Relaxed surfaces of Ag3SbO4 (P4122)

Miller indices refer to the conventional cell with roughly a = 7.2 Å, c = 8.7 Å. A slab's termination, or an adsorbate's site, needn't be the most stable one. Unless it was free, the lattice is the bulk crystal's, which may come from another functional.

A (110) slab with CO added as an adsorbate (24 Ag, 1 C, 33 O and 8 Sb atoms), relaxed in r2SCAN with the first 32 atoms held:
66
Lattice="8.7338 0 0 0 10.1111 0 0 0 22.6918" pbc="T T F"
O 4.274 2.192 5.711
O 6.292 4.33 5.678
O 0.258 5.781 5.678
O 2.276 7.919 5.711
O 2.474 4.09 5.982
O 4.076 6.021 5.982
Ag 5.691 0.739 6.226
Ag 7.726 2.895 6.246
Sb 4.489 4.08 6.167
Sb 2.061 6.031 6.167
Ag 7.558 7.216 6.246
Ag 0.86 9.372 6.226
Ag 2.262 1.705 6.434
Ag 4.289 8.406 6.434
O 0.162 1.164 6.994
O 6.388 8.947 6.994
O 4.509 3.953 8.118
O 2.041 6.158 8.118
Ag 4.367 1.513 8.583
Ag 2.183 8.598 8.583
Ag 6.55 3.729 8.769
Ag 0 6.382 8.769
O 6.726 0.91 9.026
Sb 0 1.117 8.979
O 8.591 3.077 8.993
O 6.693 7.034 8.993
Sb 6.55 8.994 8.979
O 8.559 9.201 9.026
O 2.008 1.07 9.186
Ag 2.183 4.144 9.185
Ag 4.367 5.967 9.185
O 4.542 9.041 9.186
Ag 6.605 5.978 10.905
O 0.204 1.021 11.03
Ag 0.006 4.043 11.047
O 6.418 9.028 11.007
O 4.211 0.889 11.172
Sb 2.221 1.084 11.193
O 2.309 3.035 11.214
O 4.27 7.016 11.179
O 2.379 9.174 11.152
Sb 4.412 8.971 11.254
Ag 4.333 3.7 11.421
Ag 0.047 8.304 11.357
Ag 2.305 6.268 11.478
O 6.394 4.093 12.007
O 0.281 6.062 12.196
Ag 7.247 1.087 12.563
O 2.138 1.03 13.189
O 4.6 8.96 13.208
Ag 0.768 2.552 13.716
Ag 4.301 1.391 13.786
Ag 6.645 8.538 13.756
Ag 1.074 9.446 13.823
Sb 6.303 4.167 13.927
Ag 3.609 7.013 13.914
Sb 0.093 6.074 14.119
O 6.238 2.263 14.242
O 6.836 6.072 14.212
O 4.512 4.724 14.289
O 8.31 4.115 14.394
O 8.604 7.956 14.559
O 1.854 5.808 14.774
Ag 2.894 3.812 15.269
C 2.177 2.378 16.422
O 1.75 1.517 17.021

A (110) slab with CO added as an adsorbate (24 Ag, 1 C, 33 O and 8 Sb atoms), relaxed in r2SCAN with the first 32 atoms held:
66
Lattice="8.7338 0 0 0 10.1111 0 0 0 22.6918" pbc="T T F"
O 4.274 2.192 5.711
O 6.292 4.33 5.678
O 0.258 5.781 5.678
O 2.276 7.919 5.711
O 2.474 4.09 5.982
O 4.076 6.021 5.982
Ag 5.691 0.739 6.226
Ag 7.726 2.895 6.246
Sb 4.489 4.08 6.167
Sb 2.061 6.031 6.167
Ag 7.558 7.216 6.246
Ag 0.86 9.372 6.226
Ag 2.262 1.705 6.434
Ag 4.289 8.406 6.434
O 0.162 1.164 6.994
O 6.388 8.947 6.994
O 4.509 3.953 8.118
O 2.041 6.158 8.118
Ag 4.367 1.513 8.583
Ag 2.183 8.598 8.583
Ag 6.55 3.729 8.769
Ag 0 6.382 8.769
O 6.726 0.91 9.026
Sb 0 1.117 8.979
O 8.591 3.077 8.993
O 6.693 7.034 8.993
Sb 6.55 8.994 8.979
O 8.559 9.201 9.026
O 2.008 1.07 9.186
Ag 2.183 4.144 9.185
Ag 4.367 5.967 9.185
O 4.542 9.041 9.186
Ag 6.575 5.963 10.913
O 0.148 1.026 11.007
Ag 8.692 4.069 11.036
O 6.385 9.092 10.992
O 4.179 0.938 11.179
O 2.198 3.074 11.2
Sb 4.398 9.017 11.245
O 2.381 9.209 11.24
Sb 2.16 1.125 11.262
Ag 2.235 6.441 11.325
O 4.277 7.06 11.273
Ag 6.52 1.774 11.353
Ag 4.123 3.888 11.473
Ag 8.628 8.821 11.847
O 0.17 6.291 11.881
O 6.182 4.037 11.985
O 1.904 1.138 13.216
O 4.622 9.062 13.212
O 8.409 4.105 13.554
Ag 8.525 1.594 13.708
Ag 5.431 0.82 13.849
Sb 0.159 6.056 13.818
Ag 6.64 8.383 13.83
Ag 2.544 3.441 13.856
Sb 6.41 4.154 13.918
Ag 3.907 6.679 13.961
O 0.07 7.985 14.135
Ag 2.135 9.186 14.098
O 4.592 4.537 14.308
O 1.86 5.604 14.473
O 6.996 5.98 14.478
O 6.613 2.36 14.601
C 2.988 7.942 15.593
O 2.935 7.724 16.708

A (110) slab (24 Ag, 32 O and 8 Sb atoms), relaxed in r2SCAN with the first 32 atoms held:
64
Lattice="8.7338 0 0 0 10.1111 0 0 0 22.6918" pbc="T T F"
O 4.274 2.192 5.711
O 6.292 4.33 5.678
O 0.258 5.781 5.678
O 2.276 7.919 5.711
O 2.474 4.09 5.982
O 4.076 6.021 5.982
Ag 5.691 0.739 6.226
Ag 7.726 2.895 6.246
Sb 4.489 4.08 6.167
Sb 2.061 6.031 6.167
Ag 7.558 7.216 6.246
Ag 0.86 9.372 6.226
Ag 2.262 1.705 6.434
Ag 4.289 8.406 6.434
O 0.162 1.164 6.994
O 6.388 8.947 6.994
O 4.509 3.953 8.118
O 2.041 6.158 8.118
Ag 4.367 1.513 8.583
Ag 2.183 8.598 8.583
Ag 6.55 3.729 8.769
Ag 0 6.382 8.769
O 6.726 0.91 9.026
Sb 0 1.117 8.979
O 8.591 3.077 8.993
O 6.693 7.034 8.993
Sb 6.55 8.994 8.979
O 8.559 9.201 9.026
O 2.008 1.07 9.186
Ag 2.183 4.144 9.185
Ag 4.367 5.967 9.185
O 4.542 9.041 9.186
O 0.202 1.034 11.021
Ag 0.029 4.085 10.997
Ag 6.578 5.975 10.973
O 6.418 9.047 11.006
Ag 4.585 3.444 11.108
O 4.193 0.888 11.173
Sb 2.199 1.067 11.214
O 2.386 3.025 11.211
O 4.292 7.017 11.175
O 2.379 9.166 11.159
Sb 4.416 8.974 11.263
Ag 0.01 8.349 11.378
Ag 2.319 6.35 11.496
O 6.517 3.924 11.954
O 0.286 6.089 12.08
Ag 7.265 0.977 12.564
O 2.084 1.024 13.21
O 4.587 8.968 13.207
Ag 2.853 4.046 13.286
Ag 4.282 1.391 13.802
O 6.83 6.038 13.822
Ag 6.609 8.533 13.809
Ag 0.658 2.447 13.919
Sb 6.341 4.071 13.878
Ag 3.98 6.801 13.927
Ag 0.975 9.457 13.862
Sb 0.073 6.066 14.019
O 6.29 2.157 14.189
O 8.264 4.129 14.514
O 4.633 4.586 14.501
O 1.868 5.782 14.505
O 8.555 7.91 14.594

A (110) slab (24 Ag, 32 O and 8 Sb atoms), relaxed in HSE06+D4 with the first 32 atoms held:
64
Lattice="8.7338 0 0 0 10.1111 0 0 0 22.6918" pbc="T T F"
O 4.274 2.192 5.711
O 6.292 4.33 5.678
O 0.258 5.781 5.678
O 2.276 7.919 5.711
O 2.474 4.09 5.982
O 4.076 6.021 5.982
Ag 5.691 0.739 6.226
Ag 7.726 2.895 6.246
Sb 4.489 4.08 6.167
Sb 2.061 6.031 6.167
Ag 7.558 7.216 6.246
Ag 0.86 9.372 6.226
Ag 2.262 1.705 6.434
Ag 4.289 8.406 6.434
O 0.162 1.164 6.994
O 6.388 8.947 6.994
O 4.509 3.953 8.118
O 2.041 6.158 8.118
Ag 4.367 1.513 8.583
Ag 2.183 8.598 8.583
Ag 6.55 3.729 8.769
Ag 0 6.382 8.769
O 6.726 0.91 9.026
Sb 0 1.117 8.979
O 8.591 3.077 8.993
O 6.693 7.034 8.993
Sb 6.55 8.994 8.979
O 8.559 9.201 9.026
O 2.008 1.07 9.186
Ag 2.183 4.144 9.185
Ag 4.367 5.967 9.185
O 4.542 9.041 9.186
O 0.209 1.027 10.994
Ag 4.542 3.428 11.046
Ag 0.005 3.977 11.042
Ag 6.587 6.064 11.019
O 6.398 9.066 10.991
O 2.381 9.174 11.135
O 4.177 0.877 11.155
Sb 2.196 1.061 11.196
O 2.375 3.006 11.199
O 4.285 7.036 11.151
Sb 4.4 8.977 11.231
Ag 0.044 8.326 11.29
Ag 2.335 6.351 11.424
O 6.474 3.887 11.837
O 0.321 6.066 11.967
Ag 7.065 1.051 12.297
O 2.058 1.023 13.171
O 4.557 8.969 13.163
Ag 2.82 4.018 13.261
O 6.83 6.022 13.595
Sb 6.323 4.069 13.744
Ag 4.294 1.302 13.803
Ag 6.579 8.537 13.767
Ag 1.058 9.393 13.821
Ag 0.569 2.402 13.859
Sb 0.052 6.047 13.88
Ag 3.922 6.822 13.904
O 6.292 2.176 14.072
O 8.216 4.15 14.406
O 4.648 4.596 14.396
O 1.822 5.753 14.413
O 8.547 7.869 14.453

A (110) slab with CO added as an adsorbate (24 Ag, 1 C, 33 O and 8 Sb atoms), relaxed in HSE06+D4 with the first 32 atoms held:
66
Lattice="8.7338 0 0 0 10.1111 0 0 0 22.6918" pbc="T T F"
O 4.274 2.192 5.711
O 6.292 4.33 5.678
O 0.258 5.781 5.678
O 2.276 7.919 5.711
O 2.474 4.09 5.982
O 4.076 6.021 5.982
Ag 5.691 0.739 6.226
Ag 7.726 2.895 6.246
Sb 4.489 4.08 6.167
Sb 2.061 6.031 6.167
Ag 7.558 7.216 6.246
Ag 0.86 9.372 6.226
Ag 2.262 1.705 6.434
Ag 4.289 8.406 6.434
O 0.162 1.164 6.994
O 6.388 8.947 6.994
O 4.509 3.953 8.118
O 2.041 6.158 8.118
Ag 4.367 1.513 8.583
Ag 2.183 8.598 8.583
Ag 6.55 3.729 8.769
Ag 0 6.382 8.769
O 6.726 0.91 9.026
Sb 0 1.117 8.979
O 8.591 3.077 8.993
O 6.693 7.034 8.993
Sb 6.55 8.994 8.979
O 8.559 9.201 9.026
O 2.008 1.07 9.186
Ag 2.183 4.144 9.185
Ag 4.367 5.967 9.185
O 4.542 9.041 9.186
O 0.199 1.008 10.995
Ag 8.684 4.021 11.009
Ag 6.609 6.13 11.031
O 6.403 9.069 10.99
O 4.184 0.899 11.142
O 2.386 9.189 11.136
Sb 2.2 1.085 11.182
O 2.271 3.024 11.208
O 4.306 7.053 11.164
Sb 4.402 8.997 11.226
Ag 4.287 3.643 11.342
Ag 0.104 8.29 11.257
Ag 2.397 6.252 11.446
O 6.325 4.001 11.856
O 0.378 6.029 12.033
Ag 7.038 1.197 12.247
O 2.074 1.037 13.157
O 4.583 9.008 13.161
Ag 0.64 2.537 13.656
O 6.857 6.076 13.677
Ag 6.639 8.573 13.713
Ag 4.29 1.321 13.764
Sb 6.293 4.159 13.766
Ag 1.107 9.395 13.796
Sb 0.091 6.052 13.929
Ag 3.81 6.941 13.87
O 6.233 2.271 14.091
O 8.227 4.165 14.387
O 4.627 4.761 14.404
O 8.606 7.885 14.462
O 1.845 5.759 14.559
Ag 2.846 3.846 15.147
C 2.264 2.255 16.21
O 1.95 1.341 16.786

A (110) slab (36 Ag, 48 O and 12 Sb atoms), relaxed in r2SCAN with the first 32 atoms held:
96
Lattice="8.7575 0 0 0 10.1623 0 0 0 27.8427" pbc="T T F"
O 0.189 1.068 12.281
Ag 0 4.121 12.341
Ag 6.568 6.041 12.341
O 6.38 9.095 12.281
O 4.19 0.9 12.448
O 2.378 9.262 12.448
Sb 2.189 1.115 12.496
O 2.351 3.067 12.472
O 4.217 7.095 12.472
Sb 4.379 9.047 12.496
Ag 4.379 3.711 12.751
Ag 2.189 6.452 12.751
Ag 6.568 1.523 12.904
Ag 0 8.639 12.904
O 6.407 3.99 13.395
O 0.161 6.172 13.395
O 2.028 1.091 14.448
O 4.54 9.071 14.448
Ag 2.189 3.558 14.939
Ag 4.379 6.604 14.939
Ag 0 1.371 15.091
Ag 6.568 8.792 15.091
Sb 6.568 3.966 15.347
Sb 0 6.196 15.347
O 6.73 2.014 15.371
O 8.569 4.181 15.394
O 6.757 5.981 15.394
O 8.596 8.148 15.371
Ag 4.379 0.96 15.502
Ag 2.189 9.202 15.502
O 4.567 4.013 15.562
O 2.001 6.149 15.562
O 6.073 4.591 6.259
O 0.495 5.571 6.259
Ag 8.038 3.727 6.949
Ag 7.287 6.435 6.949
O 2.654 4.028 7.03
O 3.915 6.134 7.03
Sb 4.589 4.145 7.329
Sb 1.979 6.017 7.329
O 4.756 2.212 7.417
O 1.812 7.95 7.417
Ag 6.751 1.468 7.742
Ag 1.493 2.396 7.672
Ag 5.075 7.766 7.672
Ag 8.575 8.695 7.742
O 0.105 0.961 8.291
O 6.463 9.201 8.291
Ag 3.733 1.464 9.181
O 4.881 4.448 9.196
O 1.687 5.714 9.196
Ag 2.835 8.698 9.181
Ag 6.832 3.831 9.759
Ag 8.494 6.331 9.759
Sb 0.004 1.084 10.27
O 8.7 3.046 10.289
O 6.626 7.116 10.289
Sb 6.564 9.078 10.27
O 6.757 0.935 10.354
O 8.568 9.227 10.354
O 2.023 1.045 10.457
Ag 2.248 4.093 10.524
Ag 4.321 6.07 10.524
O 4.545 9.117 10.457
Ag 6.626 0.989 17.319
Ag 8.699 9.174 17.319
O 6.402 4.036 17.385
O 0.166 6.126 17.385
O 2.379 4.146 17.488
O 4.189 6.016 17.488
O 4.321 2.035 17.554
Sb 4.383 3.997 17.573
Sb 2.185 6.165 17.573
O 2.247 8.127 17.554
Ag 2.453 1.25 18.084
Ag 4.115 8.912 18.084
O 0.502 0.633 18.646
O 6.066 9.529 18.646
Ag 8.112 3.617 18.662
Ag 7.214 6.545 18.662
O 4.484 4.12 19.552
O 2.084 6.042 19.552
Ag 2.372 3.614 20.101
Ag 4.196 6.549 20.101
Ag 5.872 2.685 20.171
Ag 0.696 7.477 20.171
O 0.378 2.869 20.426
O 6.19 7.293 20.426
Sb 0.211 0.936 20.514
Sb 6.357 9.226 20.514
O 7.032 1.053 20.813
O 8.293 9.109 20.813
Ag 3.66 1.354 20.894
Ag 2.908 8.808 20.894
O 1.694 0.49 21.584
O 4.874 9.672 21.584

A (001) slab (24 Ag, 32 O and 8 Sb atoms), relaxed in r2SCAN with the first 32 atoms held:
64
Lattice="7.1858 0 0 0 7.1858 0 0 0 30.1027" pbc="T T F"
O 4.985 3.711 11.579
O 2.196 6.533 11.606
Ag 3.593 1.439 11.767
Ag 0 1.938 11.767
Sb 3.593 5.169 11.767
Ag 0 5.828 11.767
O 4.99 6.533 11.929
O 2.201 3.711 11.956
O 0.653 2.196 13.795
O 3.475 4.985 13.768
Ag 1.358 0 13.957
Ag 5.247 0 13.957
Sb 2.016 3.593 13.957
Ag 5.747 3.593 13.957
O 3.475 2.201 14.145
O 0.653 4.99 14.118
O 4.99 0.653 15.985
O 2.201 3.475 15.958
Ag 0 1.358 16.146
Sb 3.593 2.016 16.146
Ag 0 5.247 16.146
Ag 3.593 5.747 16.146
O 2.196 0.653 16.307
O 4.985 3.475 16.335
O 3.711 2.201 18.147
O 6.533 4.99 18.174
Ag 1.938 0 18.335
Ag 5.828 0 18.335
Ag 1.439 3.593 18.335
Sb 5.169 3.593 18.335
O 6.533 2.196 18.497
O 3.711 4.985 18.524
O 2.535 3.762 6.756
O 4.529 0.732 6.876
Ag 6.781 1.45 7.252
Ag 3.584 5.858 7.272
Sb 3.425 2.186 7.449
O 5.097 3.387 7.592
O 1.786 1.101 7.666
Ag 0.849 4.529 7.795
O 3.687 2.261 9.429
O 6.638 4.976 9.367
Ag 5.955 7.116 9.51
Ag 1.877 7.183 9.531
Sb 5.213 3.636 9.558
O 3.784 5.061 9.746
O 6.462 2.112 9.776
Ag 1.519 2.965 9.854
Ag 2.965 1.519 20.249
O 2.112 6.462 20.327
O 5.061 3.784 20.357
Sb 3.636 5.213 20.545
Ag 7.183 1.877 20.572
Ag 7.116 5.955 20.592
O 2.261 3.687 20.674
O 4.976 6.638 20.736
Ag 4.529 0.849 22.308
O 1.101 1.786 22.436
O 3.387 5.097 22.51
Sb 2.186 3.425 22.653
Ag 5.858 3.584 22.831
Ag 1.45 6.781 22.85
O 0.732 4.529 23.226
O 3.762 2.535 23.347

A (111) slab (36 Ag, 48 O and 12 Sb atoms), relaxed in r2SCAN with the first 40 atoms held:
96
Lattice="10.1623 0 0 5.0811 10.1248 0 0 0 28.2463" pbc="T T F"
O 4.013 4.657 11.602
Ag 11.122 4.85 11.645
Ag 8.639 9.942 11.595
O 11.253 7.413 11.913
O 6.172 9.555 11.939
Ag 11.122 1.993 12.207
O 4.013 2.186 12.25
Ag 3.558 7.027 12.256
Ag 6.604 1.711 12.694
Ag 9.202 6.744 12.743
O 6.149 6.877 12.89
O 9.071 1.604 13.2
Sb 3.966 3.809 13.439
O 2.014 3.961 13.5
O 5.981 3.996 13.493
Ag 11.533 8.844 13.487
Ag 8.792 3.681 13.661
Sb 6.196 8.716 13.708
O 8.148 8.843 13.81
O 14.343 8.855 13.844
O 4.181 5.563 14.403
O 8.148 5.575 14.436
Sb 6.196 5.703 14.538
Ag 3.711 0.613 14.586
O 7.095 0.333 14.747
O 0.9 0.298 14.753
Sb 9.047 0.484 14.807
Ag 11.533 5.575 14.759
O 3.99 2.69 15.047
O 6.149 7.541 15.357
Ag 9.202 7.674 15.503
Ag 1.523 2.583 15.553
O 9.095 2.107 15.997
Ag 6.041 2.3 16.04
Ag 13.72 7.392 15.99
O 6.172 4.863 16.307
O 11.253 7.006 16.334
Ag 11.122 9.568 16.602
O 14.176 9.761 16.645
Ag 8.639 4.477 16.651
O 6.473 2.105 7.628
Ag 7.977 3.477 7.755
O 9.418 4.981 7.864
Ag 13.891 9.462 8.32
Ag 5.873 5.156 8.457
O 11.456 9.477 8.518
O 7.264 6.83 8.695
O 3.93 4.228 8.825
Ag 11.045 3.89 8.867
Sb 9.1 6.393 9.161
O 11.082 6.621 9.159
Sb 6.24 1.191 9.279
Ag 1.881 0.617 9.415
O 4.192 1.315 9.389
Ag 3.486 6.205 9.429
O 8.238 1.291 9.652
O 9.265 8.196 10.013
O 13.274 8.153 10.167
Sb 11.297 8.345 10.163
O 2.02 2.758 10.302
Ag 6.496 8.108 10.276
O 6 2.87 10.428
Sb 3.983 3.038 10.37
Ag 8.741 3.182 10.608
O 8.855 5.377 10.793
Ag 9.499 0.148 10.904
O 6.064 0.029 11.002
Ag 6.489 5.168 11.213
Ag 6.489 9.25 17.034
O 11.145 4.264 17.245
Ag 4.418 4.146 17.342
O 8.855 9.041 17.453
Ag 3.66 1.112 17.638
O 0.919 1.424 17.819
Sb 9.065 1.255 17.877
O 7.101 1.536 17.944
Ag 6.496 6.31 17.971
Sb 11.297 6.073 18.084
O 13.274 6.266 18.079
O 9.265 6.222 18.233
O 3.157 3.003 18.595
Ag 6.962 3.677 18.831
Ag 13.648 8.213 18.817
O 9.273 2.979 18.857
Sb 11.322 3.102 18.967
O 11.082 7.798 19.087
Sb 9.1 8.026 19.085
O 9.011 0.066 19.422
Ag 5.964 0.404 19.379
O 7.264 7.588 19.551
O 11.456 4.942 19.728
Ag 5.873 9.262 19.79
Ag 3.729 4.956 19.927
O 9.418 9.437 20.382
Ag 2.896 0.817 20.491
O 1.392 2.188 20.619

A (210) slab (48 Ag, 64 O and 16 Sb atoms), relaxed in r2SCAN with the first 46 atoms held:
128
Lattice="8.7575 0 0 0 16.0679 0 0 0 27.1727" pbc="T T F"
Ag 0 6.107 11.336
Ag 4.379 14.069 11.372
O 0.189 8.762 11.565
O 6.73 15.11 11.582
Ag 2.189 0.644 11.66
O 4.19 8.55 11.67
Sb 2.189 8.739 11.783
Sb 6.568 0.902 12.176
O 8.569 1.09 12.289
Ag 6.568 8.997 12.299
O 4.567 0.879 12.395
O 2.351 10.598 12.377
Ag 4.379 3.533 12.623
Ag 0 11.64 12.587
Ag 4.379 11.121 12.846
O 6.757 2.799 12.858
Sb 0 3.017 12.881
O 4.54 6.029 12.937
O 2.001 2.904 13.07
Ag 6.568 13.462 13.194
O 8.596 4.861 13.521
Ag 6.568 5.56 13.459
O 6.407 11.182 13.546
O 2.028 8.099 13.627
Ag 2.189 13.721 13.713
O 4.217 14.42 13.651
Ag 2.189 5.82 13.979
O 6.38 0.309 14.103
O 0.161 13.252 14.235
Sb 4.379 0.197 14.291
O 2.378 0.415 14.315
Ag 0 8.161 14.326
Ag 0 15.748 14.55
Ag 4.379 7.642 14.586
O 0.189 2.335 14.778
O 6.73 8.683 14.795
O 4.19 2.123 14.884
Ag 2.189 10.284 14.873
Sb 2.189 2.312 14.996
Sb 6.568 10.542 15.39
Ag 6.568 2.57 15.513
O 8.569 10.731 15.502
O 2.351 4.171 15.591
O 4.567 10.519 15.608
Ag 0 5.213 15.8
Ag 4.379 13.174 15.837
O 4.04 11.425 7.169
O 1.871 4.783 7.33
Ag 2.019 10.914 7.414
O 6.117 13.371 7.441
O 2.514 13.753 7.523
Ag 7.472 11.743 7.627
Ag 8.555 4.836 7.791
O 0.106 10.149 7.806
Ag 2.247 2.867 7.867
Ag 4.209 4.926 8.017
O 6.571 5.623 8.132
Sb 4.346 13.059 8.108
O 3.047 0.995 8.193
Ag 7.609 14.669 8.209
O 0.526 15.942 8.368
Sb 2.339 15.332 8.652
Ag 1.869 6.275 8.942
O 8.574 7.52 9.044
Ag 4.223 9.81 8.968
O 4.284 14.849 9.007
Sb 6.613 7.287 9.108
O 4.619 7.34 9.159
Ag 4.776 1.379 9.33
O 6.721 9.22 9.479
Ag 0.183 1.735 9.615
Sb 0.028 9.495 9.631
O 2.008 9.304 9.848
O 4.389 12.214 9.869
Ag 6.578 3.867 9.976
O 6.564 1.607 10.344
O 4.347 4.777 10.448
O 8.524 11.281 10.398
Ag 6.442 11.837 10.441
Ag 2.332 3.84 10.543
O 1.992 14.68 10.463
Ag 2.108 12.344 10.865
O 0.177 3.609 11.002
O 6.426 6.728 10.969
Ag 8.681 14.647 10.994
Sb 4.376 6.621 11.095
O 2.373 6.803 11.117
O 6.752 12.478 16.056
Sb 8.755 12.661 16.077
Ag 4.302 4.635 16.179
O 2.047 12.553 16.204
O 4.556 15.673 16.171
Ag 6.487 6.938 16.308
Ag 6.711 15.441 16.63
O 6.371 4.601 16.71
Ag 2.063 7.444 16.732
O 8.726 14.504 16.725
O 2.185 1.607 16.828
O 4.145 8.001 16.774
Ag 2.199 15.415 17.196
O 0.01 7.068 17.304
O 6.386 9.978 17.325
Sb 4.406 9.786 17.542
Ag 4.562 1.479 17.557
O 2.343 10.061 17.693
Ag 0.397 1.835 17.842
O 0.24 11.942 18.014
O 4.195 11.761 18.128
Sb 2.234 11.995 18.064
O 8.663 4.432 18.165
Ag 8.601 9.472 18.205
Ag 6.248 13.007 18.231
Sb 6.717 3.95 18.521
O 4.905 3.339 18.805
O 7.425 2.218 18.98
Ag 3.23 4.613 18.964
O 2.192 13.659 19.041
Sb 8.725 6.222 19.065
Ag 8.588 14.355 19.155
Ag 6.626 0.346 19.306
O 4.485 9.132 19.366
Ag 4.177 14.446 19.382
Ag 3.093 7.539 19.546
O 6.892 5.529 19.649
O 1.738 5.91 19.732
Ag 6.398 8.367 19.759
O 6.25 14.499 19.843
O 8.419 7.856 20.004

A (110) slab (48 Ag, 64 O and 16 Sb atoms), relaxed in r2SCAN with the first 36 atoms held:
128
Lattice="8.7575 0 0 0 10.1623 0 0 0 32.9238" pbc="T T F"
O 6.407 3.99 13.395
O 0.161 6.172 13.395
O 2.028 1.091 14.448
O 4.54 9.071 14.448
Ag 2.189 3.558 14.939
Ag 4.379 6.604 14.939
Ag 0 1.371 15.091
Ag 6.568 8.792 15.091
Sb 6.568 3.966 15.347
Sb 0 6.196 15.347
O 6.73 2.014 15.371
O 8.569 4.181 15.394
O 6.757 5.981 15.394
O 8.596 8.148 15.371
Ag 4.379 0.96 15.502
Ag 2.189 9.202 15.502
O 4.567 4.013 15.562
O 2.001 6.149 15.562
Ag 6.568 0.96 17.422
O 6.38 4.013 17.362
O 0.189 6.149 17.362
Ag 0 9.202 17.422
O 2.378 4.181 17.53
O 4.19 5.981 17.53
O 4.217 2.014 17.553
Sb 4.379 3.966 17.577
Sb 2.189 6.196 17.577
O 2.351 8.148 17.553
Ag 2.189 1.371 17.833
Ag 4.379 8.792 17.833
Ag 0 3.558 17.985
Ag 6.568 6.604 17.985
O 0.161 1.091 18.476
O 6.407 9.071 18.476
O 4.54 3.99 19.529
O 2.028 6.172 19.529
O 6.06 4.597 6.246
O 0.508 5.565 6.246
Ag 8.034 3.724 6.901
Ag 7.291 6.438 6.901
O 2.657 4.025 7.057
O 3.911 6.137 7.057
Sb 4.595 4.152 7.343
Sb 1.973 6.01 7.343
O 4.777 2.22 7.435
O 1.791 7.942 7.435
Ag 1.476 2.404 7.693
Ag 5.093 7.759 7.693
Ag 6.773 1.477 7.762
Ag 8.553 8.685 7.762
O 0.116 0.942 8.312
O 6.452 9.221 8.312
Ag 3.725 1.466 9.169
O 4.917 4.462 9.203
O 1.651 5.7 9.203
Ag 2.844 8.696 9.169
Ag 6.862 3.821 9.749
Ag 8.464 6.342 9.749
Sb 0.023 1.067 10.293
O 8.727 3.03 10.284
O 6.599 7.133 10.284
Sb 6.545 9.095 10.293
O 6.77 0.947 10.381
O 8.556 9.216 10.381
O 2.048 1.015 10.47
O 4.52 9.147 10.47
Ag 2.232 4.119 10.563
Ag 4.336 6.043 10.563
O 0.224 1.057 12.297
Ag 8.705 4.103 12.324
Ag 6.621 6.059 12.324
O 6.345 9.105 12.297
O 4.205 0.916 12.495
Sb 2.219 1.101 12.507
O 2.35 3.069 12.489
O 4.218 7.093 12.489
Sb 4.349 9.061 12.507
O 2.363 9.246 12.495
Ag 4.37 3.751 12.766
Ag 2.198 6.411 12.766
Ag 6.558 1.543 12.887
Ag 0.011 8.619 12.887
Ag 4.389 1.543 20.037
Ag 2.179 8.619 20.037
Ag 6.577 3.751 20.157
Ag 8.749 6.411 20.157
O 6.742 0.916 20.428
Sb 8.727 1.101 20.417
O 8.596 3.069 20.435
O 6.729 7.093 20.435
Sb 6.598 9.061 20.417
O 8.583 9.246 20.428
O 1.966 1.057 20.627
Ag 2.242 4.103 20.6
Ag 4.326 6.059 20.6
O 4.602 9.105 20.627
Ag 8.715 4.119 22.361
Ag 6.611 6.043 22.361
O 4.177 0.947 22.543
O 0.141 1.015 22.454
O 6.427 9.147 22.454
O 2.391 9.216 22.543
Sb 2.166 1.067 22.631
O 2.22 3.03 22.639
O 4.348 7.133 22.639
Sb 4.402 9.095 22.631
Ag 4.085 3.821 23.175
Ag 2.483 6.342 23.175
O 6.03 4.462 23.721
O 0.538 5.7 23.721
Ag 7.222 1.466 23.755
Ag 8.103 8.696 23.755
O 2.074 0.942 24.612
O 4.494 9.221 24.612
Ag 4.174 1.477 25.162
Ag 0.714 2.404 25.231
Ag 5.854 7.759 25.231
Ag 2.394 8.685 25.162
O 6.17 2.22 25.489
O 0.398 7.942 25.489
Sb 6.352 4.152 25.581
Sb 0.216 6.01 25.581
O 8.29 4.025 25.867
O 7.035 6.137 25.867
Ag 2.913 3.724 26.023
Ag 3.656 6.438 26.023
O 4.887 4.597 26.678
O 1.682 5.565 26.678

A (100) slab (24 Ag, 32 O and 8 Sb atoms), relaxed in r2SCAN with the first 24 atoms held:
64
Lattice="7.1499 0 0 0 8.7347 0 0 0 28.6997" pbc="T T F"
O 3.462 0.176 12.175
O 3.688 4.192 12.175
O 6.53 4.51 12.171
O 0.62 8.592 12.171
Sb 3.575 2.184 12.354
Ag 0 6.551 12.473
Ag 3.575 6.551 12.915
Ag 0 2.184 13.06
O 4.971 2.041 13.73
O 2.179 2.326 13.73
Ag 1.29 0 14.35
Ag 5.273 0 14.35
Ag 1.877 4.367 14.35
Ag 5.86 4.367 14.35
O 2.179 6.408 14.969
O 4.971 6.694 14.969
Ag 0 6.551 15.64
Ag 3.575 2.184 15.785
Ag 0 2.184 16.227
Sb 3.575 6.551 16.346
O 0.62 0.143 16.528
O 6.53 4.225 16.528
O 3.688 4.543 16.525
O 3.462 8.559 16.525
Ag 5.283 4.562 7.249
O 4.949 6.697 7.696
O 2.185 6.35 7.753
Ag 6.605 7.713 8.398
Ag 0.749 5.142 8.476
Ag 2.442 2.813 8.775
Sb 3.566 6.611 9.05
O 0.875 0.246 9.222
Ag 7.011 2.025 9.253
O 6.369 3.996 9.265
O 3.714 4.539 9.321
O 3.573 8.57 9.444
O 4.972 6.333 10.6
O 2.208 6.721 10.64
Sb 5.128 4.368 10.755
Sb 2.045 8.704 10.754
O 4.98 2.369 10.93
Ag 5.657 8.661 10.941
O 2.133 1.997 10.961
Ag 1.498 4.508 11.185
Ag 5.652 0.141 17.515
O 5.017 6.364 17.739
Ag 1.493 4.294 17.759
O 2.17 6.736 17.77
Sb 2.021 0.001 17.945
Sb 5.105 4.337 17.946
O 2.178 1.966 18.1
O 4.942 2.353 18.059
O 3.577 4.202 19.256
O 3.435 0.171 19.379
Ag 0.139 6.393 19.447
O 0.781 8.363 19.435
O 6.275 4.614 19.478
Sb 3.584 2.244 19.65
Ag 4.708 7.18 19.925
Ag 6.4 0.775 20.223
Ag 0.545 3.346 20.301
O 4.965 1.982 20.947
O 2.201 2.329 21.004
Ag 1.867 0.194 21.451
